Relaxed point defects in MgSe (F-43m)

Each is one defect in a periodic cell, named by the atoms that it adds and removes. Nearby atoms may have rearranged, and its site needn't be the most stable one. Unless it was free, the lattice is the bulk crystal's, which may come from another functional.

One Se vacancy (Mg27Se26, charge -2), relaxed in r2SCAN:
53
Lattice="8.9205 0 -8.9205 0 8.9205 -8.9205 8.9205 8.9205 0" pbc="T T T"
Mg 11.334 11.404 -17.76
Mg 14.847 14.83 -17.766
Se 16.441 16.452 -16.464
Se 13.258 13.271 -16.425
Mg 8.914 6.022 -14.908
Mg 9.475 11.43 -14.944
Mg 14.825 11.937 -14.88
Mg 11.918 14.828 -14.89
Mg 14.914 17.828 -14.919
Mg 11.633 9.357 -14.802
Se 10.442 7.413 -13.393
Se 7.448 10.412 -13.44
Se 10.406 13.411 -13.396
Se 16.362 13.429 -13.413
Se 13.384 16.38 -13.41
Se 13.479 10.44 -13.304
Mg 8.932 8.92 -11.961
Mg 8.916 3 -11.854
Mg 5.947 5.977 -11.9
Mg 5.946 11.845 -11.898
Mg 11.902 11.918 -11.944
Mg 8.919 14.835 -11.9
Mg 2.963 8.918 -11.839
Se 16.259 10.438 -10.497
Se 10.411 4.485 -10.389
Se 13.385 7.391 -10.393
Se 7.435 7.461 -10.391
Se 4.448 10.408 -10.36
Se 10.411 10.414 -10.429
Se 7.412 13.364 -10.396
Se 13.378 13.426 -10.385
Se 10.377 16.321 -10.418
Mg 9.182 0.412 -9.01
Mg 5.993 3.013 -8.919
Mg 8.898 5.912 -8.906
Mg 2.982 6.02 -8.896
Mg 5.903 8.91 -8.883
Mg 11.894 8.914 -8.944
Mg 8.926 11.887 -8.924
Se 13.382 10.414 -7.459
Se 7.556 4.353 -7.372
Se 10.408 7.443 -7.437
Se 7.435 10.415 -7.42
Se 10.409 13.391 -7.44
Se 4.371 7.537 -7.338
Mg 5.963 5.914 -6.032
Mg 11.89 11.886 -5.957
Mg 8.92 8.916 -5.932
Se 4.48 4.444 -4.482
Se 7.428 7.393 -4.485
Se 10.406 10.416 -4.449
Mg 2.97 5.915 -2.977
Mg 5.946 8.87 -2.979

One Se vacancy (Mg27Se26, charge -1, atomic moments summing to 0.2 μB), relaxed in r2SCAN:
53
Lattice="8.9205 0 -8.9205 0 8.9205 -8.9205 8.9205 8.9205 0" pbc="T T T"
Mg 14.854 14.839 -17.815
Mg 11.548 11.572 -17.666
Se 13.288 13.288 -16.41
Se 16.418 16.433 -16.435
Mg 9.272 11.586 -15.038
Mg 8.927 6.01 -14.898
Mg 11.722 9.238 -14.904
Mg 14.843 11.916 -14.87
Mg 11.898 14.829 -14.882
Mg 14.896 17.834 -14.9
Se 10.438 7.456 -13.403
Se 7.477 10.405 -13.437
Se 10.403 13.36 -13.406
Se 16.361 13.428 -13.41
Se 13.378 16.362 -13.406
Se 13.429 10.43 -13.336
Mg 8.906 2.994 -11.89
Mg 5.948 5.97 -11.899
Mg 8.932 8.917 -11.923
Mg 5.947 11.857 -11.899
Mg 11.909 11.916 -11.907
Mg 8.925 14.841 -11.903
Mg 11.882 17.833 -11.877
Se 16.307 10.429 -10.462
Se 10.413 4.435 -10.384
Se 7.439 7.444 -10.393
Se 13.378 7.407 -10.403
Se 4.418 10.402 -10.364
Se 10.415 10.413 -10.416
Se 7.425 13.362 -10.406
Se 13.378 13.428 -10.387
Se 10.379 16.364 -10.405
Mg 9.092 0.294 -8.908
Mg 5.972 2.994 -8.928
Mg 8.918 5.911 -8.915
Mg 2.967 6.008 -8.904
Mg 5.919 8.916 -8.9
Mg 11.897 8.914 -8.934
Mg 8.926 11.888 -8.921
Se 13.383 10.412 -7.451
Se 7.528 4.368 -7.389
Se 10.409 7.434 -7.438
Se 4.393 7.517 -7.366
Se 7.433 10.413 -7.427
Se 10.408 13.392 -7.439
Mg 5.959 5.923 -5.985
Mg 11.889 11.888 -5.959
Mg 8.918 8.914 -5.945
Se 4.468 4.442 -4.473
Se 7.436 7.409 -4.475
Se 10.401 10.412 -4.462
Mg 2.966 5.922 -2.976
Mg 5.947 8.888 -2.978

One Mg vacancy (Mg26Se27, charge -2), relaxed in r2SCAN:
53
Lattice="8.9205 0 -8.9205 0 8.9205 -8.9205 8.9205 8.9205 0" pbc="T T T"
Mg 11.833 11.836 -17.786
Mg 14.918 14.921 -17.781
Se 10.364 10.375 -16.397
Se 13.375 13.377 -16.37
Se 16.373 16.38 -16.374
Mg 11.826 8.976 -14.934
Mg 8.976 11.836 -14.927
Mg 14.845 11.901 -14.854
Mg 11.906 14.848 -14.853
Mg 17.777 14.917 -14.922
Mg 14.918 17.783 -14.919
Se 10.405 7.431 -13.387
Se 7.426 10.416 -13.382
Se 13.374 10.385 -13.386
Se 10.392 13.375 -13.384
Se 16.365 13.373 -13.381
Se 13.382 16.364 -13.382
Mg 11.888 5.958 -11.892
Mg 8.915 8.919 -11.919
Mg 5.953 11.896 -11.889
Mg 11.908 11.901 -11.913
Mg 14.853 14.846 -11.909
Mg 14.924 8.98 -11.838
Mg 17.785 11.837 -11.838
Mg 8.982 14.921 -11.841
Mg 11.845 17.785 -11.845
Se 10.412 4.463 -10.416
Se 7.429 7.431 -10.409
Se 13.383 7.432 -10.411
Se 4.459 10.417 -10.415
Se 10.406 10.408 -10.409
Se 16.39 10.376 -10.375
Se 7.43 13.389 -10.41
Se 13.383 13.372 -10.396
Se 10.394 16.379 -10.39
Mg 14.927 11.834 -8.978
Mg 11.844 14.916 -8.984
Mg 8.918 5.92 -8.92
Mg 5.919 8.92 -8.922
Mg 11.917 8.921 -8.92
Mg 8.918 11.918 -8.922
Se 7.425 4.461 -7.428
Se 4.455 7.429 -7.433
Se 10.408 7.433 -7.432
Se 7.431 10.409 -7.433
Se 13.383 10.415 -7.427
Se 10.41 13.386 -7.432
Mg 5.951 5.957 -5.951
Mg 11.89 11.894 -5.954
Mg 8.921 8.921 -5.923
Se 4.46 4.466 -4.461
Se 7.432 7.432 -4.457
Se 10.416 10.416 -4.46

One Mg vacancy (Mg26Se27, charge -1, atomic moments summing to 0.6 μB), relaxed in r2SCAN:
53
Lattice="8.9205 0 -8.9205 0 8.9205 -8.9205 8.9205 8.9205 0" pbc="T T T"
Mg 11.836 11.846 -17.804
Se 10.362 10.367 -16.392
Se 13.374 13.377 -16.365
Se 16.338 16.331 -16.332
Mg 8.914 5.968 -14.881
Mg 11.844 8.966 -14.914
Mg 8.957 11.848 -14.919
Mg 14.853 11.897 -14.861
Mg 11.897 14.857 -14.865
Se 10.413 7.438 -13.378
Se 7.434 10.421 -13.375
Se 13.376 10.399 -13.385
Se 10.401 13.377 -13.386
Se 16.358 13.377 -13.379
Se 13.38 16.364 -13.381
Mg 11.891 5.953 -11.892
Mg 8.919 8.919 -11.906
Mg 14.903 8.959 -11.861
Mg 11.902 11.896 -11.905
Mg 17.813 11.856 -11.851
Mg 14.863 14.857 -11.898
Se 10.412 4.465 -10.412
Se 7.432 7.434 -10.408
Se 13.379 7.439 -10.414
Se 4.463 10.421 -10.405
Se 10.407 10.41 -10.408
Se 16.38 10.382 -10.392
Se 7.431 13.382 -10.409
Se 13.383 13.377 -10.399
Se 10.425 16.329 -10.436
Mg 8.919 5.93 -8.921
Mg 2.956 5.97 -8.925
Mg 14.882 5.97 -8.913
Mg 5.933 8.92 -8.921
Mg 11.905 8.92 -8.922
Mg 8.919 11.903 -8.922
Mg 14.918 11.851 -8.949
Se 7.43 4.464 -7.428
Se 4.46 7.44 -7.427
Se 10.407 7.435 -7.434
Se 7.431 10.411 -7.434
Se 13.378 10.417 -7.434
Se 10.408 13.38 -7.432
Mg 5.976 0.004 -5.971
Mg 5.947 5.952 -5.951
Mg 2.975 2.978 -5.95
Mg 8.919 8.921 -5.938
Se 4.46 4.467 -4.461
Se 7.426 7.438 -4.466
Se 10.408 10.42 -4.468
Mg 2.948 0.009 -2.95
Mg 5.947 2.978 -2.972
Mg 8.924 5.965 -2.965

One interstitial Se atom (Mg27Se28, charge -2), relaxed in r2SCAN:
55
Lattice="8.9205 0 -8.9205 0 8.9205 -8.9205 8.9205 8.9205 0" pbc="T T T"
Se 13.398 13.382 -16.663
Se 10.408 10.411 -16.354
Se 16.369 16.374 -16.366
Mg 14.797 11.953 -14.795
Mg 11.974 14.782 -14.79
Se 10.398 7.441 -13.368
Se 13.385 10.086 -13.378
Se 7.439 10.4 -13.371
Se 10.098 13.384 -13.366
Se 13.376 13.354 -13.382
Se 16.66 13.38 -13.395
Se 13.379 16.652 -13.385
Mg 11.961 11.959 -11.96
Mg 14.781 14.782 -11.977
Mg 11.887 5.953 -11.885
Mg 8.914 8.913 -11.874
Mg 5.955 11.888 -11.887
Se 10.4 4.471 -10.399
Se 7.404 7.401 -10.438
Se 13.37 7.441 -10.397
Se 4.472 10.4 -10.402
Se 10.422 10.418 -10.425
Se 16.361 10.408 -10.403
Se 7.443 13.369 -10.398
Se 10.395 16.374 -10.395
Se 13.364 13.382 -10.098
Mg 8.925 0.019 -8.918
Mg 5.958 2.96 -8.869
Mg 2.949 5.968 -8.864
Mg 8.919 5.97 -8.924
Mg 5.971 8.914 -8.927
Mg 11.872 8.914 -8.916
Mg 8.92 11.869 -8.92
Se 7.443 4.471 -7.444
Se 4.473 7.442 -7.444
Se 10.433 7.403 -7.41
Se 7.418 10.417 -7.417
Se 13.37 10.4 -7.441
Se 10.399 13.369 -7.442
Mg 5.963 0.052 -5.965
Mg 8.866 2.962 -5.958
Mg 0.055 5.965 -5.969
Mg 5.956 5.953 -5.957
Mg 2.958 8.861 -5.963
Mg 8.927 8.914 -5.97
Mg 11.888 11.888 -5.955
Se 4.461 4.463 -4.461
Se 7.445 7.441 -4.473
Se 10.403 10.401 -4.472
Mg 2.958 0.052 -2.959
Mg 0.054 2.961 -2.964
Mg 5.969 8.859 -2.953
Mg 8.864 5.968 -2.949
Mg 2.965 2.961 -0.054
Mg 5.973 5.968 -0.056

One interstitial Se atom (Mg27Se28, charge -1, atomic moments summing to 0.6 μB), relaxed in r2SCAN:
55
Lattice="8.9205 0 -8.9205 0 8.9205 -8.9205 8.9205 8.9205 0" pbc="T T T"
Se 13.405 13.385 -16.695
Se 10.441 10.404 -16.361
Se 16.342 16.389 -16.38
Mg 14.681 11.835 -14.918
Mg 8.989 11.902 -14.854
Mg 12.095 14.916 -14.915
Mg 17.776 14.864 -14.881
Se 10.342 7.387 -13.378
Se 13.385 10.064 -13.38
Se 7.501 10.448 -13.368
Se 10.378 13.384 -13.356
Se 13.37 13.377 -13.384
Se 16.38 13.376 -13.405
Se 13.381 16.7 -13.383
Mg 11.875 5.936 -11.9
Mg 8.915 8.906 -11.872
Mg 5.967 11.897 -11.893
Mg 17.774 11.9 -11.907
Mg 8.985 14.871 -11.879
Mg 14.663 14.906 -11.856
Mg 12.079 11.832 -11.844
Se 10.341 4.467 -10.447
Se 7.396 7.418 -10.418
Se 13.368 7.421 -10.419
Se 4.473 10.418 -10.413
Se 10.432 10.392 -10.408
Se 16.329 10.4 -10.395
Se 7.502 13.37 -10.442
Se 10.426 16.389 -10.379
Se 13.361 13.377 -10.07
Mg 8.925 0.03 -8.917
Mg 8.918 5.97 -8.922
Mg 5.931 8.907 -8.925
Mg 11.909 8.911 -8.918
Mg 8.92 11.855 -8.921
Mg 5.994 2.969 -8.821
Mg 2.912 5.958 -8.817
Se 7.501 4.467 -7.393
Se 4.473 7.418 -7.422
Se 10.439 7.423 -7.429
Se 7.405 10.394 -7.436
Se 13.369 10.417 -7.427
Se 10.342 13.366 -7.399
Mg 6.003 0.108 -5.957
Mg 2.923 8.812 -5.956
Mg 8.922 8.91 -5.97
Mg 5.967 5.935 -5.94
Mg 11.875 11.895 -5.947
Se 4.461 4.455 -4.459
Se 7.499 7.389 -4.464
Se 10.341 10.447 -4.472
Mg 2.92 0.108 -2.964
Mg 6.002 8.813 -2.962
Mg 2.93 2.973 -0.099
Mg 6.013 5.964 -0.106

Se in place of one Mg atom (Mg26Se28, charge -2), loosely relaxed in r2SCAN:
54
Lattice="8.9205 0 -8.9205 0 8.9205 -8.9205 8.9205 8.9205 0" pbc="T T T"
Se 13.427 13.349 -16.472
Se 10.382 10.414 -16.441
Se 15.494 16.14 -15.55
Mg 11.843 8.995 -14.989
Mg 12.002 14.861 -14.943
Se 10.402 7.442 -13.48
Se 13.423 10.379 -13.454
Se 10.46 13.372 -13.474
Se 16.426 13.361 -13.463
Se 7.451 10.54 -13.365
Se 13.189 16.398 -13.228
Mg 8.929 8.926 -11.998
Mg 11.952 11.891 -11.985
Mg 14.902 14.869 -12.029
Mg 11.895 6.017 -11.929
Mg 14.96 8.998 -11.873
Mg 17.78 11.891 -11.879
Mg 8.963 14.805 -11.936
Se 10.429 4.503 -10.463
Se 7.448 7.447 -10.487
Se 10.461 10.38 -10.49
Se 7.46 13.3 -10.463
Se 13.436 13.377 -10.491
Se 13.445 7.445 -10.439
Se 4.438 10.412 -10.424
Se 16.401 10.43 -10.414
Se 10.372 16.229 -10.404
Mg 8.948 5.969 -8.976
Mg 5.931 8.896 -8.976
Mg 11.972 8.927 -8.959
Mg 8.958 11.842 -8.983
Mg 14.954 11.897 -9.021
Mg 11.901 14.808 -8.989
Mg 11.839 2.959 -8.901
Mg 6.163 14.968 -8.931
Se 8.364 16.326 -8.409
Se 7.447 4.518 -7.474
Se 4.454 7.414 -7.484
Se 10.46 7.448 -7.478
Se 7.461 10.355 -7.488
Se 13.328 10.548 -7.478
Se 10.426 13.313 -7.483
Mg 8.881 14.983 -6.202
Mg 8.994 2.966 -6.072
Mg 5.952 5.97 -5.976
Mg 8.951 8.898 -5.958
Mg 5.972 11.899 -6.008
Mg 2.922 3.016 -5.936
Mg 5.649 0.338 -5.685
Se 4.453 4.489 -4.478
Se 7.46 7.417 -4.48
Se 10.393 10.422 -4.467
Mg 5.909 3.004 -2.955
Mg 11.708 8.946 -2.824

Se in place of one Mg atom (Mg26Se28, charge -4), loosely relaxed in r2SCAN:
54
Lattice="8.9205 0 -8.9205 0 8.9205 -8.9205 8.9205 8.9205 0" pbc="T T T"
Mg 14.976 14.848 -17.683
Se 13.432 13.334 -16.359
Se 16.438 16.431 -16.403
Se 11.12 10.853 -15.572
Mg 14.912 17.759 -14.91
Mg 11.909 14.76 -14.846
Se 10.294 7.351 -13.468
Se 13.428 10.01 -13.359
Se 7.431 10.414 -13.422
Se 16.361 13.278 -13.415
Se 13.383 16.33 -13.377
Se 10.369 13.358 -13.334
Mg 11.942 11.706 -12.062
Mg 8.839 8.822 -11.934
Mg 5.938 11.854 -11.88
Mg 14.838 14.72 -11.926
Mg 9.063 14.857 -11.77
Mg 11.853 17.755 -11.837
Mg 8.96 2.944 -11.569
Se 15.795 10.652 -10.994
Se 10.679 4.697 -10.686
Se 7.445 7.265 -10.401
Se 10.404 10.28 -10.444
Se 4.407 10.411 -10.379
Se 7.452 13.327 -10.377
Se 13.333 13.258 -10.439
Se 13.434 7.332 -10.296
Se 10.359 16.43 -10.312
Mg 11.812 14.79 -9.092
Mg 5.918 8.819 -8.996
Se 8.961 2.76 -8.871
Mg 6.259 2.938 -8.913
Mg 11.582 2.974 -8.888
Mg 8.923 5.437 -8.92
Mg 11.906 8.834 -8.874
Mg 8.92 11.775 -8.934
Se 4.369 7.353 -7.555
Se 10.381 7.281 -7.465
Se 10.386 13.304 -7.463
Se 7.421 10.279 -7.441
Se 13.418 10.39 -7.45
Se 7.121 4.706 -7.194
Mg 8.892 2.992 -6.251
Mg 2.947 8.71 -5.977
Mg 11.895 11.839 -5.95
Mg 8.766 14.802 -6.041
Mg 8.98 8.831 -5.929
Mg 5.848 11.714 -5.872
Mg 5.779 6.145 -5.812
Se 4.457 4.44 -4.461
Se 7.545 7.329 -4.412
Se 10.406 10.389 -4.419
Mg 3.109 6.141 -3.133
Mg 5.984 8.645 -2.942

Se in place of one Mg atom (Mg26Se28, charge -1, atomic moments summing to 0.6 μB), relaxed in r2SCAN:
54
Lattice="8.9205 0 -8.9205 0 8.9205 -8.9205 8.9205 8.9205 0" pbc="T T T"
Se 10.316 10.328 -16.442
Se 13.296 13.334 -16.381
Se 16.072 16.202 -16.046
Mg 11.814 8.941 -14.938
Mg 14.817 11.893 -14.871
Se 10.362 13.325 -13.459
Se 10.387 7.432 -13.395
Se 13.331 10.388 -13.416
Se 7.413 10.468 -13.354
Se 16.32 13.356 -13.385
Se 13.352 16.36 -13.425
Mg 11.876 5.974 -11.892
Mg 8.891 8.912 -11.924
Mg 14.882 9.004 -11.863
Mg 11.876 11.896 -11.93
Mg 17.746 11.874 -11.852
Mg 14.823 14.851 -11.922
Se 10.76 16.187 -10.759
Se 10.378 4.486 -10.431
Se 7.393 7.44 -10.436
Se 13.367 7.454 -10.41
Se 10.381 10.401 -10.433
Se 16.347 10.409 -10.406
Se 4.484 10.478 -10.418
Se 13.361 13.359 -10.424
Se 7.463 13.453 -10.37
Mg 14.899 11.873 -9.011
Mg 11.783 2.926 -8.932
Mg 8.889 5.956 -8.94
Mg 14.798 5.951 -8.893
Mg 5.91 8.918 -8.94
Mg 11.884 8.936 -8.927
Mg 8.907 11.871 -8.927
Mg 11.855 14.858 -8.903
Se 9.158 16.638 -8.763
Se 7.398 4.484 -7.455
Se 13.352 10.458 -7.456
Se 4.438 7.438 -7.448
Se 10.38 7.453 -7.449
Se 7.399 10.405 -7.448
Se 10.399 13.325 -7.436
Mg 8.895 2.918 -6.055
Mg 11.852 5.933 -5.97
Mg 5.941 5.979 -5.959
Mg 8.928 14.835 -5.957
Mg 5.866 0.129 -5.895
Mg 2.978 2.999 -5.948
Mg 8.907 8.941 -5.945
Se 4.46 4.496 -4.457
Se 7.417 7.462 -4.464
Se 10.382 10.47 -4.489
Mg 3.053 0.155 -3.08
Mg 8.929 5.951 -3.042
Mg 5.974 3.066 -2.945

Se in place of one Mg atom (Mg26Se28, charge -3, atomic moments summing to 0.6 μB), loosely relaxed in r2SCAN:
54
Lattice="8.9205 0 -8.9205 0 8.9205 -8.9205 8.9205 8.9205 0" pbc="T T T"
Se 13.32 13.501 -16.485
Se 16.395 16.358 -16.381
Se 11.647 11.018 -15.178
Mg 14.921 17.791 -14.967
Mg 14.386 11.703 -14.902
Mg 17.676 14.79 -14.939
Se 7.448 10.457 -13.495
Se 16.167 13.265 -13.489
Se 10.286 13.469 -13.461
Se 10.342 7.299 -13.409
Se 13.325 16.439 -13.434
Se 13.725 10.004 -13.008
Mg 11.86 11.707 -12.332
Mg 8.865 8.904 -12.019
Mg 14.755 14.819 -12.002
Mg 11.886 5.931 -11.877
Mg 5.939 11.847 -11.918
Mg 17.728 11.94 -11.905
Mg 9.005 14.85 -11.831
Mg 11.791 17.789 -11.835
Se 13.263 13.274 -10.579
Se 10.334 4.535 -10.457
Se 7.319 7.463 -10.518
Se 10.375 10.382 -10.533
Se 4.364 10.456 -10.413
Se 16.386 10.495 -10.35
Se 7.418 13.333 -10.428
Se 10.371 16.336 -10.386
Se 13.39 7.342 -10.343
Mg 11.803 14.79 -9.072
Mg 8.843 6.024 -8.992
Mg 5.819 8.906 -8.972
Mg 11.9 8.945 -8.995
Mg 8.867 11.808 -8.958
Mg 14.83 11.94 -9.018
Mg 11.587 2.845 -8.798
Mg 6.038 14.875 -8.839
Se 9.55 1.359 -8.347
Se 7.392 4.517 -7.504
Se 4.435 7.29 -7.499
Se 10.339 7.528 -7.491
Se 7.291 10.384 -7.451
Se 13.367 10.434 -7.473
Se 10.357 13.305 -7.468
Mg 9.083 2.814 -6.295
Mg 5.966 5.92 -5.958
Mg 11.845 5.975 -6.001
Mg 11.854 11.864 -5.965
Mg 8.837 8.949 -5.933
Mg 3.223 8.693 -5.702
Se 4.439 4.443 -4.48
Se 10.351 10.434 -4.452
Se 7.489 7.339 -4.45
Mg 6.273 8.692 -2.643

Mg in place of one Se atom (Mg28Se26, charge +4), relaxed in r2SCAN:
54
Lattice="8.9205 0 -8.9205 0 8.9205 -8.9205 8.9205 8.9205 0" pbc="T T T"
Se 13.359 13.417 -16.253
Se 16.333 16.392 -16.251
Mg 14.906 11.936 -14.836
Mg 17.816 14.846 -14.833
Se 10.33 7.47 -13.364
Se 13.354 10.524 -13.359
Se 16.333 13.418 -13.358
Se 13.386 16.339 -13.388
Se 7.373 10.414 -13.31
Se 10.383 13.44 -13.319
Mg 5.936 5.954 -11.889
Mg 17.811 11.936 -11.932
Mg 11.799 6.03 -11.828
Mg 8.92 8.972 -11.825
Mg 14.804 9.068 -11.827
Mg 11.826 11.908 -11.823
Se 10.323 4.499 -10.399
Se 7.451 7.412 -10.429
Se 13.363 7.491 -10.375
Se 4.404 10.355 -10.355
Se 10.371 10.445 -10.364
Se 16.336 10.524 -10.377
Se 13.394 13.37 -10.424
Se 10.446 16.401 -10.357
Se 7.363 13.456 -10.321
Mg 3.011 8.872 -8.954
Mg 5.872 2.987 -8.858
Mg 8.916 6.011 -8.868
Mg 6.22 8.938 -8.906
Mg 11.852 8.969 -8.874
Mg 8.899 11.915 -8.896
Mg 11.863 14.594 -8.902
Mg 14.797 6.028 -8.796
Se 4.421 7.47 -7.488
Se 7.388 4.51 -7.424
Se 10.374 7.472 -7.402
Se 13.341 10.445 -7.393
Se 7.435 10.465 -7.381
Se 10.349 13.376 -7.376
Mg 5.872 0.057 -5.928
Mg 2.951 2.997 -5.924
Mg 11.827 6.013 -5.93
Mg 8.901 8.945 -5.938
Mg 5.994 5.907 -5.834
Mg 8.593 3.283 -5.618
Mg 3.42 8.505 -5.368
Se 10.346 10.465 -4.472
Se 4.393 4.532 -4.396
Se 7.361 7.525 -4.395
Mg 11.859 8.942 -3.24
Mg 5.981 3.094 -3
Mg 8.788 5.914 -3.011
Mg 3.38 3.547 -0.4
Mg 8.328 8.509 -0.421

Mg in place of one Se atom (Mg28Se26, charge -2), relaxed in r2SCAN:
54
Lattice="8.9205 0 -8.9205 0 8.9205 -8.9205 8.9205 8.9205 0" pbc="T T T"
Mg 9.298 9.104 -17.479
Se 16.422 16.255 -16.36
Se 13.368 13.212 -16.295
Mg 14.951 17.808 -14.955
Mg 9.775 10.724 -14.95
Mg 12.023 14.815 -14.828
Mg 11.839 8.937 -14.637
Se 7.468 10.457 -13.56
Se 16.361 13.31 -13.387
Se 13.412 16.42 -13.424
Se 10.471 7.144 -13.299
Se 13.685 10.224 -13.271
Se 10.434 13.697 -13.158
Mg 11.656 11.528 -12.391
Mg 9.024 8.944 -12.155
Mg 14.794 14.795 -11.956
Mg 5.963 11.776 -11.886
Mg 2.999 8.925 -11.835
Mg 8.895 14.965 -11.669
Se 7.331 7.573 -10.639
Se 13.257 13.226 -10.613
Se 10.335 4.385 -10.41
Se 10.417 10.273 -10.439
Se 7.444 13.284 -10.371
Se 13.432 7.279 -10.343
Se 16.483 10.326 -10.262
Se 4.342 10.498 -10.332
Se 10.446 16.415 -10.295
Mg 8.765 6.031 -9.244
Mg 14.8 11.852 -9.069
Mg 11.877 8.786 -8.951
Mg 5.844 8.936 -8.983
Mg 8.979 11.778 -8.955
Mg 11.951 14.785 -9.001
Mg 5.965 14.703 -8.808
Mg 11.164 2.943 -8.34
Se 7.081 4.785 -7.717
Se 10.331 7.247 -7.467
Se 7.476 10.295 -7.476
Se 13.369 10.323 -7.513
Se 10.455 13.286 -7.48
Se 4.327 7.512 -7.437
Mg 9.323 4.504 -6.552
Mg 11.913 11.798 -5.978
Mg 8.963 14.758 -5.958
Mg 5.781 6.048 -5.946
Mg 8.908 8.809 -5.944
Mg 6.006 11.763 -5.935
Se 4.496 4.357 -4.487
Se 10.397 10.327 -4.494
Se 7.434 7.335 -4.43
Mg 8.889 11.79 -2.966
Mg 3.036 5.738 -2.892
Mg 6.116 8.814 -2.782

Mg in place of one Se atom (Mg28Se26, charge -4), loosely relaxed in r2SCAN:
54
Lattice="8.9205 0 -8.9205 0 8.9205 -8.9205 8.9205 8.9205 0" pbc="T T T"
Mg 14.927 14.991 -17.748
Mg 9.79 9.364 -17.273
Se 13.335 13.504 -16.455
Se 16.461 16.457 -16.348
Mg 11.708 10.745 -15.391
Mg 9.207 11.756 -15.064
Mg 17.738 14.821 -14.874
Se 7.461 10.443 -13.483
Se 16.23 13.292 -13.453
Se 13.332 16.354 -13.476
Se 13.483 10.302 -13.28
Se 10.326 13.546 -13.32
Se 10.303 7.14 -13.194
Mg 11.799 11.8 -12.116
Mg 8.833 8.856 -11.96
Mg 6.064 11.923 -11.962
Mg 17.777 11.898 -11.881
Mg 14.833 14.87 -11.935
Mg 8.984 15.026 -11.788
Mg 15.029 9.04 -11.724
Se 4.42 10.547 -10.693
Se 10.324 4.546 -10.453
Se 7.291 7.485 -10.479
Se 10.343 10.391 -10.472
Se 13.349 13.245 -10.544
Se 13.422 7.474 -10.387
Se 7.444 13.46 -10.396
Se 10.516 16.43 -10.359
Se 16.599 10.373 -10.214
Mg 11.61 2.824 -9.023
Mg 8.774 6.029 -9.035
Mg 11.858 8.946 -8.967
Mg 14.934 11.877 -8.998
Mg 11.915 14.759 -9.043
Mg 8.839 11.84 -8.95
Mg 4.736 9.536 -8.29
Se 7.287 10.37 -7.558
Se 7.518 4.404 -7.456
Se 4.636 7.029 -7.529
Se 10.321 7.484 -7.502
Se 13.359 10.435 -7.472
Se 10.36 13.343 -7.476
Mg 2.584 8.085 -6.325
Mg 5.772 11.815 -6.065
Mg 11.806 5.937 -6.021
Mg 14.884 8.912 -5.99
Mg 8.797 8.977 -6.036
Mg 11.885 11.919 -5.965
Mg 6.12 5.858 -5.912
Se 4.503 4.47 -4.479
Se 10.332 10.436 -4.546
Se 7.452 7.482 -4.42
Mg 11.869 8.936 -3.051
Mg 3.059 5.886 -2.882

Mg in place of one Se atom (Mg28Se26, charge -1, atomic moments summing to 0.2 μB), relaxed in r2SCAN:
54
Lattice="8.9205 0 -8.9205 0 8.9205 -8.9205 8.9205 8.9205 0" pbc="T T T"
Mg 9.037 8.892 -17.671
Se 16.332 16.197 -16.372
Se 13.418 13.297 -16.294
Mg 9.579 10.58 -15.453
Mg 6.074 8.919 -14.921
Mg 11.758 8.875 -14.865
Mg 12.149 14.909 -14.768
Se 7.579 10.472 -13.546
Se 13.412 10.287 -13.356
Se 16.333 13.303 -13.363
Se 10.418 7.245 -13.325
Se 13.488 16.489 -13.323
Se 10.578 13.629 -13.162
Mg 8.939 8.904 -12.037
Mg 5.957 11.764 -11.914
Mg 11.909 11.798 -11.944
Mg 14.856 14.829 -11.905
Mg 2.989 8.958 -11.802
Mg 8.902 14.904 -11.774
Se 7.348 7.554 -10.513
Se 10.339 4.379 -10.446
Se 13.383 7.295 -10.394
Se 10.425 10.299 -10.43
Se 16.375 10.295 -10.372
Se 7.448 13.269 -10.428
Se 13.381 13.318 -10.429
Se 4.314 10.531 -10.271
Se 10.429 16.362 -10.35
Mg 8.79 5.968 -9.177
Mg 14.874 11.81 -8.958
Mg 11.884 8.781 -8.933
Mg 5.836 8.959 -8.94
Mg 8.94 11.792 -8.942
Mg 5.946 14.707 -8.911
Mg 11.898 14.814 -8.93
Mg 11.389 3.027 -8.444
Se 7.213 4.666 -7.588
Se 13.37 10.308 -7.47
Se 10.416 13.292 -7.457
Se 10.37 7.211 -7.417
Se 4.386 7.452 -7.446
Se 7.456 10.313 -7.439
Mg 9.543 4.471 -6.56
Mg 11.893 11.799 -5.97
Mg 5.824 5.985 -5.942
Mg 8.906 8.802 -5.942
Mg 5.956 11.78 -5.92
Mg 8.917 14.765 -5.945
Se 4.475 4.348 -4.484
Se 10.395 10.314 -4.486
Se 7.406 7.357 -4.435
Mg 2.986 5.778 -2.951
Mg 8.881 11.778 -2.976
Mg 5.949 8.849 -2.914
